Relaxed point defects in Al3PS5Cu2Zn (P-4)

Each is one defect in a periodic cell, named by the atoms that it adds and removes. Nearby atoms may have rearranged, and its site needn't be the most stable one. Unless it was free, the lattice is the bulk crystal's, which may come from another functional.

One interstitial P atom (Al24Cu16P9S40Zn8, charge -2, atomic moments summing to 0.6 μB), loosely relaxed in r2SCAN:
97
Lattice="7.5485 7.5485 0 -7.5485 7.5485 0 0 0 15.9485" pbc="T T T"
S -3.785 5.719 1.279
P -0.041 5.701 1.312
S 3.809 5.696 1.251
P 0.016 9.449 1.312
S 3.783 9.444 1.26
S -3.809 9.458 1.307
P 0.002 13.267 1.339
P 0.056 1.905 1.365
Cu 3.738 11.354 2.529
Cu 3.717 3.822 2.591
Cu 3.769 7.564 2.576
Al 0.018 3.818 2.71
Cu -3.819 7.587 2.65
Al 0.012 7.572 2.695
Al 0.01 11.355 2.667
Al -7.508 7.585 2.763
S -1.939 3.809 3.879
S -1.883 7.601 3.944
S 1.905 7.553 3.948
S 5.638 7.598 3.941
S -1.888 11.347 3.89
S 1.897 11.357 3.934
S 1.878 3.819 3.982
S -5.646 7.564 4.096
Cu -1.827 5.673 5.22
Al 1.877 5.676 5.232
Cu 5.655 5.68 5.225
Al -1.792 9.5 5.18
Cu 1.855 9.46 5.24
Al 5.572 9.507 5.168
Al 1.875 13.188 5.286
Cu -5.684 8.911 6.077
S -3.752 5.592 6.487
S 0.036 5.703 6.548
S 3.75 5.691 6.511
S 3.758 9.448 6.516
S -3.551 9.516 6.514
S -0.011 13.144 6.535
S -0.259 1.966 6.554
S -0.006 9.437 6.559
Zn -3.739 3.764 7.933
Zn 0.039 3.816 7.939
Zn 3.745 3.809 7.932
Zn -3.674 7.465 7.881
Zn 7.435 7.468 7.92
Zn -0.029 7.557 7.942
Zn 3.784 7.557 7.905
Zn -0.022 11.304 7.949
P -5.66 8.273 8.525
S 1.888 7.648 9.245
S -1.864 3.787 9.295
S 1.891 3.983 9.323
S -1.882 7.467 9.339
S 5.623 7.466 9.337
S -1.903 11.334 9.295
S 1.895 11.257 9.284
Al 1.89 1.991 10.538
Al -1.839 5.599 10.647
Cu 1.884 5.839 10.614
Cu -1.908 9.406 10.61
Al 1.888 9.431 10.618
Cu 5.687 9.405 10.606
Al -1.942 13.146 10.647
Cu 1.883 12.641 10.999
S -5.67 7.334 11.133
S -0.028 2.16 11.917
S 0.028 5.7 11.927
S 3.742 5.7 11.923
S 0.02 9.438 11.894
S 3.758 9.435 11.887
S -3.745 9.703 11.914
S -3.536 5.409 12.065
S -0.246 12.957 12.071
Al -7.338 7.591 12.833
Al -3.988 7.587 12.821
Al -0.043 7.575 13.187
Al 3.814 7.574 13.177
Cu 3.801 3.905 13.35
Cu -0.022 3.906 13.361
Cu -0.038 11.14 13.432
Cu 3.817 11.135 13.417
P -2.02 7.611 14.432
P 5.777 7.615 14.434
P 1.892 7.548 14.532
P -5.654 7.563 14.512
S 1.896 3.82 14.632
S 1.896 11.339 14.636
S -1.864 3.776 14.695
S -1.916 11.325 14.697
Al -1.872 1.893 15.925
Al -5.625 5.688 15.9
Al -1.966 5.714 15.853
Al 1.925 5.656 15.934
Al 5.656 5.72 15.853
Al -1.965 9.44 15.921
Al -5.614 9.467 15.878
Al 1.939 9.468 15.895

One interstitial Zn atom (Al24Cu16P8S40Zn9, charge +2), loosely relaxed in r2SCAN:
97
Lattice="7.5485 7.5485 0 -7.5485 7.5485 0 0 0 15.9485" pbc="T T T"
Al -1.888 1.958 -0.001
S -3.683 5.703 1.231
S 3.842 5.687 1.303
S -3.748 9.512 1.285
S 3.799 9.498 1.309
P 0.063 1.931 1.36
P 0.032 5.681 1.361
P 0.071 9.466 1.36
P -0.009 13.227 1.371
Cu 3.799 3.83 2.65
Cu -5.578 5.586 2.634
Zn -3.663 7.646 2.624
Cu 3.822 7.591 2.599
Al -0.05 0.062 2.733
Cu -3.74 3.8 2.659
Al 0.083 7.571 2.725
Al 0.034 3.806 2.763
Al -0.031 11.307 2.779
S -1.869 3.784 4.006
S 1.936 3.824 3.998
S -5.637 7.547 4.036
S 1.957 7.529 3.987
S -1.825 7.597 4.033
S 5.657 7.598 4.016
S -1.901 11.332 4.026
S 1.897 11.324 4.086
Al -1.848 1.92 5.318
Cu -1.825 5.663 5.331
Al 1.919 5.678 5.319
Cu -1.838 13.243 5.323
Cu 1.901 2.021 5.394
Al -5.645 5.65 5.435
Cu 1.908 9.315 5.398
Al -1.846 9.497 5.355
S -0.006 1.916 6.62
S -3.743 5.684 6.604
S 0.071 5.689 6.61
S 3.787 5.676 6.584
S -3.717 9.458 6.596
S 0 9.463 6.629
S 3.839 9.472 6.59
S 0.039 13.239 6.643
Zn 0.021 0.039 8.005
Zn -3.729 3.788 8.006
Zn 0.038 3.811 8
Zn 3.801 3.807 7.996
Zn -3.741 7.578 7.991
Zn 0.042 7.561 7.997
Zn 3.806 7.569 7.954
Zn 0.027 11.345 8.022
S -1.851 7.536 9.324
S 5.679 7.538 9.325
S -5.63 7.616 9.325
S 1.934 7.618 9.321
S -1.844 3.819 9.36
S 1.922 3.786 9.358
S 1.926 11.337 9.354
S -1.862 11.366 9.362
Cu -1.848 1.886 10.635
Cu -5.625 5.72 10.634
Al -1.842 5.692 10.63
Cu 1.927 5.721 10.632
Al 5.689 5.693 10.629
Cu -1.843 9.432 10.635
Al -5.621 9.464 10.629
Al 1.932 9.463 10.625
S 0.06 1.947 11.919
S -3.714 5.672 11.914
S 0.024 5.674 11.923
S 3.829 5.671 11.925
S -3.751 9.489 11.915
S 0.066 9.491 11.918
S 3.795 9.485 11.919
S 0.014 13.225 11.916
Al 0.027 0.038 13.137
Al -3.73 7.58 13.127
Al 0.054 7.585 13.144
Al 3.81 7.58 13.146
Cu -3.733 3.809 13.274
Cu 0.049 3.811 13.302
Cu -3.73 11.349 13.284
Cu 0.049 11.359 13.288
P -5.62 7.57 14.524
P -1.846 7.615 14.53
P 5.697 7.61 14.545
S -1.853 3.779 14.598
S 1.942 3.825 14.611
P 1.932 7.552 14.552
S -1.843 11.338 14.602
S 1.939 11.352 14.604
Al -1.777 5.656 15.82
Al 1.933 1.958 15.869
Al -5.628 5.658 15.852
Al 1.98 5.654 15.946
Al 5.621 5.659 15.857
Al -1.844 9.51 15.917
Al 1.981 9.49 15.899

One interstitial Zn atom (Al24Cu16P8S40Zn9, charge +1, atomic moments summing to 0.2 μB), relaxed in r2SCAN:
97
Lattice="7.5485 7.5485 0 -7.5485 7.5485 0 0 0 15.9485" pbc="T T T"
Al -1.886 1.95 0.009
Al 1.971 5.65 0.003
S -3.684 5.702 1.228
S 3.852 5.685 1.294
S -3.748 9.515 1.286
S 3.797 9.492 1.315
P 0.06 1.934 1.369
P 0.038 5.679 1.374
P 0.067 9.461 1.368
P -0.001 13.229 1.383
Cu 3.809 3.835 2.643
Cu -5.579 5.585 2.641
Zn -3.669 7.643 2.616
Cu 3.826 7.585 2.596
Al -0.045 0.058 2.722
Cu -3.741 3.803 2.655
Al 0.074 7.565 2.715
Al 0.043 3.811 2.754
Al -0.015 11.31 2.767
S -1.863 3.786 4.002
S 1.943 3.83 3.994
S 1.956 7.534 3.979
S -5.639 7.583 4.042
S -1.831 7.594 4.028
S 5.661 7.599 4.013
S -1.888 11.332 4.021
S 1.905 11.299 4.082
Al -1.845 1.921 5.302
Cu -1.826 5.665 5.328
Al 1.913 5.684 5.299
Al -1.843 9.494 5.335
Cu -1.839 13.245 5.317
Cu 1.9 2.03 5.384
Cu 1.91 9.314 5.392
Al 1.889 13.202 5.384
S -0.006 1.915 6.619
S -3.76 5.682 6.584
S 0.072 5.689 6.609
S 3.78 5.68 6.581
S -3.713 9.464 6.589
S -0.001 9.465 6.627
S 3.845 9.477 6.59
S 0.041 13.241 6.634
Zn 3.804 7.573 7.948
Zn 0.022 0.036 8
Zn -3.736 3.798 7.999
Zn 0.037 3.81 7.996
Zn 3.8 3.809 7.988
Zn -3.741 7.574 7.966
Zn 0.037 7.563 7.99
Zn 0.028 11.351 8.013
S -1.857 7.535 9.321
S 5.677 7.536 9.324
S -5.623 7.618 9.319
S 1.93 7.617 9.319
S -1.848 3.826 9.359
S 1.919 3.784 9.359
S 1.922 11.33 9.357
S -1.862 11.375 9.361
Cu -1.846 1.888 10.632
Cu -5.625 5.719 10.632
Al -1.85 5.696 10.638
Cu 1.929 5.72 10.635
Al 5.691 5.697 10.641
Cu -1.844 9.435 10.631
Al -5.621 9.461 10.633
Al 1.932 9.457 10.633
S 0.06 1.943 11.922
S -3.718 5.676 11.925
S 0.02 5.67 11.923
S 3.831 5.675 11.934
S -3.753 9.486 11.917
S 0.064 9.485 11.92
S 3.796 9.485 11.92
S 0.017 13.221 11.923
Al 0.024 0.034 13.154
Al -3.73 7.585 13.15
Al 0.055 7.578 13.159
Al 3.812 7.587 13.165
Cu -3.733 3.805 13.284
Cu 0.045 3.809 13.308
Cu -3.729 11.347 13.292
Cu 0.041 11.355 13.295
P -5.627 7.572 14.536
P -1.841 7.612 14.538
S -1.854 3.772 14.611
S 1.94 3.823 14.616
P 1.933 7.553 14.565
P 5.699 7.616 14.558
S -1.846 11.326 14.616
S 1.933 11.35 14.606
Al -1.755 5.661 15.824
Al 1.929 1.96 15.88
Al -5.642 5.654 15.855
Al 5.653 5.661 15.856
Al -1.842 9.491 15.926
Al 1.973 9.493 15.909

One interstitial Al atom (Al25Cu16P8S40Zn8, charge +3), loosely relaxed in r2SCAN:
97
Lattice="7.5485 7.5485 0 -7.5485 7.5485 0 0 0 15.9485" pbc="T T T"
Al 1.868 5.621 0.012
Al -2.02 9.484 0
Al 1.875 13.166 0.007
S 3.643 9.445 1.223
S -3.822 5.625 1.34
S 3.725 5.667 1.335
S -3.867 9.444 1.328
P -0.023 1.902 1.391
P -0.076 5.657 1.384
P -0.056 9.443 1.355
P -0.068 13.2 1.386
Cu 3.701 3.776 2.628
Cu -3.844 7.536 2.601
Cu 3.718 7.568 2.606
Cu 5.533 9.399 2.608
Cu 3.756 11.272 2.641
Al -0.122 7.559 2.704
Al -0.119 11.308 2.724
Al 0.005 3.809 2.781
Al 0.009 15.071 2.765
S 1.875 3.803 4.045
S -5.67 7.516 4.037
S -1.974 7.573 3.999
S 1.842 7.571 4.037
S -1.975 11.3 4.009
S 1.843 11.302 4.044
S -1.931 3.772 4.078
S 5.619 7.546 4.076
Al -1.982 9.435 5.273
Al 1.823 9.439 5.344
Al -1.876 1.886 5.372
Cu 1.809 1.881 5.354
Al 1.83 5.613 5.38
Cu -1.919 5.766 5.388
Cu -1.925 13.106 5.394
Al 1.832 13.252 5.378
S -0.024 5.648 6.636
S -3.844 5.659 6.609
S 3.701 5.667 6.613
S -3.789 9.444 6.6
S -0.051 9.43 6.604
S 3.706 9.439 6.609
S -0.023 13.203 6.635
S -0.077 1.896 6.672
Zn 3.721 3.765 8.014
Zn 7.502 7.545 8.024
Zn -3.833 7.569 7.992
Zn -0.045 3.777 8.063
Zn -3.842 3.866 8.081
Zn -0.055 7.472 8.062
Zn 3.701 7.469 8.072
Zn -0.047 11.388 8.079
S -1.951 7.517 9.337
S 5.605 7.513 9.34
S -5.707 7.589 9.34
S -1.95 3.787 9.378
S 1.848 3.758 9.38
S 1.82 7.597 9.363
S -1.943 11.338 9.373
S 1.827 11.299 9.397
Al 1.836 1.883 10.664
Al -1.951 5.668 10.661
Cu 1.823 5.686 10.661
Al 5.598 5.664 10.666
Cu -1.946 9.407 10.66
Al 1.824 9.434 10.7
Cu 5.609 9.405 10.663
Cu 1.827 13.249 10.659
S -0.035 1.904 11.943
S -3.816 5.646 11.933
S -0.085 5.639 11.934
S 3.728 5.637 11.934
S -3.848 9.454 11.943
S 3.707 9.456 11.943
S -0.078 13.181 11.934
S -0.053 9.455 11.956
Al -3.832 7.547 13.172
Al -0.073 7.536 13.179
Al 3.714 7.544 13.161
Al 7.496 7.538 13.167
Cu -0.055 3.774 13.312
Cu 3.708 3.773 13.309
Cu -0.084 11.326 13.329
Cu 3.721 11.327 13.3
S -1.946 3.79 14.616
S 1.829 3.793 14.633
P -5.718 7.52 14.566
P 1.828 7.503 14.55
P -1.957 7.574 14.575
P 5.602 7.561 14.552
S -1.969 11.324 14.643
S 1.829 11.354 14.602
Al 1.781 9.472 15.822
Al 1.898 1.92 15.879
Al -1.996 5.637 15.925
Al 5.558 5.636 15.925
Al 5.571 9.486 15.866

One interstitial Al atom (Al25Cu16P8S40Zn8, charge +2, atomic moments summing to 0.3 μB), loosely relaxed in r2SCAN:
97
Lattice="7.5485 7.5485 0 -7.5485 7.5485 0 0 0 15.9485" pbc="T T T"
Al 1.854 5.628 0.036
Al 1.852 13.159 0.03
S 3.649 9.448 1.226
S -3.818 5.654 1.322
S 3.734 5.65 1.326
S -3.86 9.446 1.316
P -0.051 9.442 1.328
P -0.026 1.893 1.393
P -0.073 5.708 1.427
P -0.072 13.148 1.427
Cu -3.761 3.777 2.619
Cu 3.708 3.773 2.638
Cu -3.841 7.55 2.613
Cu 3.782 7.548 2.597
Cu 5.531 9.438 2.629
Al 0.009 3.818 2.777
Al -0.063 7.648 2.799
Al -0.061 11.219 2.816
Al 0.01 15.051 2.762
S 1.875 3.755 4.045
S 1.927 7.436 4.024
S -5.671 7.561 4.038
S -1.98 7.56 4.007
S -1.977 11.315 4.016
S 1.927 11.436 4.03
S -1.92 3.778 4.086
S 5.627 7.549 4.077
Al 1.526 9.437 5.087
Al -1.899 9.437 5.259
Cu 1.806 1.881 5.387
Al 1.861 5.561 5.383
Al -5.687 5.756 5.383
Cu -1.915 5.76 5.398
Al 5.596 9.436 5.387
Cu -1.916 13.117 5.401
S 3.553 9.437 6.481
S -0.005 5.637 6.641
S -3.83 5.673 6.634
S 3.718 5.656 6.634
S -3.758 9.443 6.588
S -0.004 13.208 6.64
S -0.12 1.894 6.664
S -0.081 9.435 6.704
Zn 3.733 3.749 8.01
Zn 3.688 7.54 7.993
Zn 7.494 7.548 8.019
Zn -3.818 7.586 7.994
Zn 3.687 11.342 8.004
Zn -0.06 3.767 8.059
Zn -0.043 7.464 8.072
Zn -0.039 11.393 8.1
S 5.582 7.521 9.319
S -5.709 7.594 9.336
S 1.844 3.748 9.376
S -1.977 3.78 9.36
S -1.945 7.513 9.353
S 1.842 7.591 9.364
S -1.944 11.338 9.39
S 1.848 11.301 9.402
Al 1.832 1.881 10.665
Al -1.964 5.655 10.652
Cu 1.825 5.676 10.654
Al 5.586 5.676 10.652
Cu -1.947 9.406 10.675
Al 1.832 9.431 10.691
Cu 5.6 9.403 10.654
Cu 1.823 13.257 10.655
S -0.043 1.905 11.94
S -3.823 5.639 11.935
S -0.09 5.628 11.923
S 3.728 5.637 11.937
S -0.089 13.198 11.926
S -3.856 9.449 11.955
S 3.707 9.446 11.955
S -0.041 9.453 11.957
Al -3.837 7.536 13.18
Al -0.076 7.529 13.171
Al 3.712 7.533 13.177
Al 7.494 7.545 13.176
Cu -0.057 3.772 13.315
Cu 3.699 3.773 13.321
Cu -0.081 11.336 13.321
Cu 3.723 11.323 13.308
S -1.944 3.795 14.627
S 1.821 3.799 14.643
P -5.722 7.513 14.576
P 1.818 7.501 14.55
P -1.956 7.568 14.57
P 5.605 7.552 14.563
S -1.966 11.325 14.632
S 1.828 11.359 14.601
Al 1.78 9.473 15.822
Al 1.895 1.921 15.884
Al -1.971 5.646 15.944
Al 5.579 5.621 15.943
Al -2.005 9.483 15.938
Al 5.573 9.483 15.874

S in place of one Cu atom (Al24Cu15P8S41Zn8, charge +1), loosely relaxed in r2SCAN:
96
Lattice="7.5485 7.5485 0 -7.5485 7.5485 0 0 0 15.9485" pbc="T T T"
Al -5.598 9.385 0.01
Al -1.922 9.477 0.032
Al 1.917 13.171 0.039
Al -1.947 5.74 0.065
Al 1.931 5.655 0.066
Al 5.621 9.341 0.09
S 3.806 5.672 1.333
S -3.775 9.443 1.338
S 3.749 9.442 1.329
P 0.034 1.883 1.38
S -3.794 5.683 1.364
P -0.022 5.654 1.404
P 0.023 9.437 1.38
P -0.03 13.203 1.378
Cu -3.775 3.783 2.656
Cu 3.782 3.787 2.652
Cu -3.775 7.571 2.672
Cu 3.778 7.551 2.657
Al -0.004 3.766 2.792
Al 0.007 7.554 2.784
Al 0.002 11.322 2.774
Al 0.001 15.083 2.78
S -1.906 3.743 4.014
S 1.906 3.795 4.006
S -5.651 7.528 4.021
S 1.909 7.527 4.02
S -1.895 7.568 4.019
S 5.646 7.565 4.014
S -1.898 11.296 4.007
S 1.904 11.336 4.005
Al -1.874 1.882 5.314
Cu 1.847 1.895 5.311
Cu -1.85 5.653 5.311
Al 1.89 5.654 5.311
Al -1.875 9.439 5.308
Cu 1.86 9.438 5.314
Cu -1.855 13.2 5.311
Al 1.882 13.197 5.303
S -0.036 1.888 6.624
S -3.789 5.63 6.559
S 0.044 5.641 6.611
S 3.763 5.646 6.575
S -3.758 9.443 6.551
S -0.033 9.438 6.615
S 3.796 9.42 6.568
S 0.042 13.184 6.607
Zn -3.776 7.542 7.882
Zn 0 7.537 7.944
Zn 3.792 7.535 7.934
Zn 3.786 11.3 7.949
Zn 0.005 3.767 7.998
Zn -3.763 11.305 7.952
Zn 0.008 11.315 7.992
Zn 0.019 15.076 7.951
S 1.908 3.716 9.342
S -5.626 7.546 9.276
S -1.908 7.535 9.27
S 5.67 7.493 9.295
S 1.898 7.593 9.301
S -1.886 11.33 9.346
S 1.908 11.295 9.344
S -1.895 3.784 9.353
Cu -5.651 5.675 10.622
Al -1.914 5.69 10.555
Cu 1.933 5.687 10.565
Al -5.662 9.371 10.602
Cu -1.875 9.404 10.624
Al 1.889 9.433 10.619
Cu 5.68 9.382 10.62
Al -1.862 13.205 10.601
S 0.008 5.798 11.751
S 0.05 1.804 11.859
S -3.733 5.641 11.918
S 3.817 5.638 11.906
S -3.787 9.431 11.91
S 3.763 9.435 11.912
S 0.028 9.483 11.93
S -0.01 13.147 11.918
Al -7.522 7.524 13.121
Al -3.774 7.546 13.165
Al 3.781 7.539 13.16
Al -0.007 7.577 13.162
Cu -3.738 11.309 13.29
Cu 0 11.321 13.348
Cu 3.687 11.31 13.262
S -0.259 4.279 13.979
P 1.891 7.505 14.546
P 5.678 7.554 14.534
P -5.656 7.494 14.556
P -1.895 7.596 14.559
S -1.901 11.314 14.626
S 1.89 11.318 14.65
S 2.053 3.766 14.716
S -2.144 3.782 14.792
Al 5.621 5.639 15.928
Al 1.921 9.43 15.928

S in place of one Al atom (Al23Cu16P8S41Zn8, charge +1, atomic moments summing to 1.5 μB), relaxed in r2SCAN:
96
Lattice="7.5485 7.5485 0 -7.5485 7.5485 0 0 0 15.9485" pbc="T T T"
Al -1.911 9.467 0.022
Al 1.917 13.177 0.023
P 0.024 1.951 1.224
P -0.018 5.595 1.227
S -3.767 5.632 1.323
S 3.804 5.642 1.317
S -3.775 9.464 1.323
S 3.752 9.454 1.318
P 0.026 9.389 1.388
P -0.02 13.255 1.389
S -0.015 3.772 2.347
Cu -3.773 7.548 2.608
Cu 3.776 7.548 2.613
Cu -3.725 11.342 2.727
Cu 3.728 11.302 2.724
Al 0.005 0.071 2.79
Al 0.003 7.477 2.792
Al 0.001 11.321 2.752
S -5.632 7.545 4.016
S 1.912 7.477 4.005
S -1.911 7.553 4.015
S 5.643 7.618 4.002
S -1.853 11.32 4.041
S 1.853 11.325 4.041
S -2.172 3.797 4.19
S 2.17 3.753 4.186
Al -1.86 9.431 5.313
Cu 1.84 9.394 5.321
Al 1.864 13.214 5.312
Cu -1.835 13.251 5.321
Cu 1.91 1.912 5.378
Cu -1.908 5.641 5.378
Al 1.942 5.638 5.36
Al 5.611 9.454 5.36
S -0.055 1.897 6.624
S -3.833 5.665 6.625
S 0.057 5.65 6.622
S 3.812 5.684 6.628
S -3.712 9.429 6.624
S -0.038 9.426 6.635
S 3.742 9.411 6.628
S 0.043 13.219 6.636
Zn -0.005 0.018 7.986
Zn 0.002 3.774 8.005
Zn -3.773 7.548 8.001
Zn 0.006 7.53 7.984
Zn 3.774 7.547 8.014
Zn -3.747 11.341 7.996
Zn 0.001 11.322 7.999
Zn 3.751 11.301 7.997
S -1.881 7.504 9.336
S 5.669 7.512 9.349
S -5.665 7.591 9.335
S 1.88 7.583 9.347
S -1.897 3.793 9.357
S 1.901 3.754 9.357
S -1.873 11.339 9.378
S 1.876 11.303 9.376
Cu -5.669 5.693 10.642
Al -1.89 5.659 10.635
Cu 1.887 5.678 10.642
Al -5.659 9.436 10.634
Cu -1.874 9.4 10.644
Al 1.88 9.43 10.643
Cu 5.665 9.418 10.642
Al -1.876 13.213 10.643
S 0.025 1.906 11.932
S -3.758 5.641 11.922
S -0.023 5.642 11.93
S 3.799 5.636 11.922
S -3.789 9.456 11.919
S 0.022 9.453 11.946
S 3.752 9.457 11.923
S -0.016 13.19 11.945
Al -3.772 7.549 13.143
Al 3.774 7.546 13.14
Al 0.004 0.005 13.171
Al -0.001 7.542 13.171
Cu 0.002 3.775 13.301
Cu -3.72 11.321 13.291
Cu 0.003 11.322 13.324
Cu 3.723 11.322 13.29
P 1.901 7.528 14.548
P 5.648 7.568 14.546
S -1.916 3.76 14.571
S 1.919 3.786 14.572
P -5.644 7.516 14.551
P -1.899 7.579 14.553
S -1.871 11.309 14.653
S 1.877 11.335 14.654
Al -5.535 9.479 15.849
Al -2.006 5.616 15.85
Al 2.005 5.609 15.894
Al 5.635 5.639 15.921
Al 1.921 9.457 15.922
Al 5.55 9.486 15.892

P in place of one Cu atom (Al24Cu15P9S40Zn8, charge +2), loosely relaxed in r2SCAN:
96
Lattice="7.5485 7.5485 0 -7.5485 7.5485 0 0 0 15.9485" pbc="T T T"
Al -1.915 5.728 0.029
Al -5.632 9.376 0.022
Al -1.922 9.496 0.043
Al 1.923 13.15 0.042
Al 1.899 5.721 0.079
Al 5.652 9.381 0.079
S -3.749 5.638 1.318
S 3.771 5.639 1.318
S -3.799 9.461 1.316
S 3.778 9.457 1.315
P 0.034 1.882 1.405
P -0.029 5.663 1.41
P 0.03 9.455 1.38
P -0.031 13.196 1.375
Cu 3.774 7.548 2.626
Cu -3.774 7.55 2.623
Cu -3.762 3.772 2.674
Cu 3.764 3.775 2.678
Al -0.001 3.771 2.807
Al 0 7.576 2.789
Al 0.002 11.327 2.793
Al 0.003 15.07 2.79
S -1.9 3.754 4.028
S 1.9 3.795 4.027
S -5.634 7.52 4.011
S 1.911 7.527 4.011
S -1.912 7.577 4.009
S 5.639 7.567 4.01
S -1.908 11.302 4.014
S 1.912 11.34 4.015
Al -1.881 1.882 5.318
Cu 1.846 1.877 5.317
Cu -1.85 5.672 5.316
Al 1.884 5.664 5.32
Al -1.887 9.443 5.316
Cu 1.863 9.434 5.317
Cu -1.862 13.208 5.316
Al 1.888 13.2 5.314
S -0.04 1.886 6.63
S -3.781 5.646 6.576
S 0.04 5.659 6.628
S 3.757 5.661 6.587
S -3.768 9.444 6.576
S 3.795 9.432 6.585
S -0.036 9.451 6.613
S 0.038 13.19 6.611
Zn -3.771 7.545 7.908
Zn 3.774 7.547 7.945
Zn 0.008 7.565 7.95
Zn -0.002 15.075 7.949
Zn -3.756 3.764 7.957
Zn 0.001 3.773 7.985
Zn 3.758 3.777 7.957
Zn 0 11.321 7.994
S -5.646 7.543 9.299
S -1.895 7.547 9.303
S 5.66 7.496 9.318
S 1.89 7.594 9.323
S -1.909 11.342 9.344
S 1.91 11.301 9.343
S 1.878 3.741 9.385
S -1.875 3.8 9.385
Cu -5.647 5.663 10.633
Al -1.93 5.71 10.576
Cu 1.899 5.698 10.626
Al -5.616 9.378 10.575
Cu -1.901 9.43 10.633
Al 1.89 9.444 10.617
Cu 5.648 9.389 10.621
Al -1.889 13.199 10.617
S 0.008 1.682 11.861
S -3.737 5.647 11.934
S 3.795 5.645 11.93
S -0.004 5.851 11.879
S 3.755 9.449 11.93
S -3.808 9.451 11.933
S 0.015 9.519 11.914
S -0.014 13.119 11.912
Al -3.778 7.55 13.167
Al 3.78 7.548 13.163
Al -0.001 7.698 13.22
Al 0.003 14.947 13.211
Cu -3.739 3.774 13.301
P -0.006 3.779 13.324
Cu 3.741 3.774 13.304
Cu 0.001 11.321 13.366
S -1.88 3.76 14.647
S 1.877 3.8 14.641
P -5.652 7.49 14.568
P -1.902 7.608 14.567
P 1.902 7.551 14.563
P 5.656 7.55 14.566
S -1.93 11.31 14.623
S 1.932 11.335 14.623
Al 5.609 5.617 15.938
Al 1.938 9.482 15.94

P in place of one Cu atom (Al24Cu15P9S40Zn8, charge +1, atomic moments summing to 0.5 μB), loosely relaxed in r2SCAN:
96
Lattice="7.5485 7.5485 0 -7.5485 7.5485 0 0 0 15.9485" pbc="T T T"
Al -1.937 5.686 0.028
Al -1.907 9.455 0.025
Al 1.917 13.131 0.024
Al 1.931 5.657 0.078
Al -5.597 9.32 0.066
Al 5.634 9.354 0.091
S -3.777 5.64 1.332
S 3.807 5.649 1.334
S -3.756 9.412 1.348
S 3.754 9.422 1.327
P 0.032 1.86 1.415
P -0.027 5.646 1.397
P 0.035 9.427 1.375
P -0.025 13.184 1.377
Cu -3.77 7.52 2.665
Cu 3.777 7.536 2.656
Cu -3.774 11.313 2.653
Cu 3.776 11.306 2.654
Al 0.003 3.761 2.796
Al 0.004 7.548 2.781
Al 0.003 11.307 2.774
Al -0.004 15.056 2.793
S -1.903 3.744 4.013
S 1.906 3.793 4.017
S -5.645 7.512 4.018
S 1.906 7.519 4.019
S -1.895 7.559 4.022
S 5.641 7.556 4.023
S -1.9 11.294 4.005
S 1.904 11.336 4.009
Al -1.878 1.882 5.31
Cu 1.833 1.882 5.306
Cu -1.857 5.647 5.321
Al 1.884 5.656 5.32
Al -1.881 9.437 5.305
Cu 1.853 9.433 5.311
Cu -1.859 13.191 5.317
Al 1.877 13.193 5.312
S -3.77 9.465 6.544
S -0.045 1.891 6.625
S -3.799 5.653 6.572
S 0.038 5.652 6.622
S 3.759 5.662 6.582
S 3.792 9.434 6.562
S -0.041 9.457 6.61
S 0.035 13.196 6.618
Zn -3.815 7.577 7.886
Zn -0.016 7.563 7.946
Zn 3.786 7.559 7.937
Zn 3.762 11.311 7.945
Zn -0.004 3.774 7.997
Zn -3.773 11.322 7.956
Zn 0 11.324 7.999
Zn -0.009 15.087 7.963
S 1.896 3.741 9.35
S -1.911 3.798 9.343
S 5.657 7.516 9.327
S -5.663 7.581 9.307
S -1.942 7.567 9.252
S 1.892 7.62 9.281
S -1.898 11.348 9.351
S 1.897 11.313 9.354
Al -1.95 5.72 10.524
Cu -1.852 1.86 10.646
Cu -5.66 5.691 10.633
Cu 1.964 5.705 10.552
Al 5.663 5.665 10.623
Al -5.666 9.416 10.62
Cu -1.89 9.418 10.63
Al 1.887 9.442 10.617
S -0.02 5.862 11.681
S 0.027 1.882 11.932
S -3.741 5.638 11.917
S 3.795 5.629 11.929
S -3.803 9.437 11.925
S 3.759 9.435 11.916
S 0.022 9.519 11.917
S -0.022 13.188 11.927
Al -0.01 7.607 13.131
Al -3.775 7.537 13.163
Al 3.77 7.538 13.162
Al 0.005 15.082 13.171
Cu -3.758 11.296 13.295
Cu 0.007 11.346 13.344
Cu 3.77 11.305 13.272
P 0.019 4.258 13.763
P 1.877 7.493 14.541
P -1.886 7.565 14.547
P -5.652 7.476 14.563
P 5.656 7.544 14.555
S -1.899 11.29 14.634
S 1.918 11.303 14.628
S -1.975 3.724 14.723
S 2.016 3.711 14.767
Al 1.931 9.431 15.918
Al -1.924 13.157 15.926
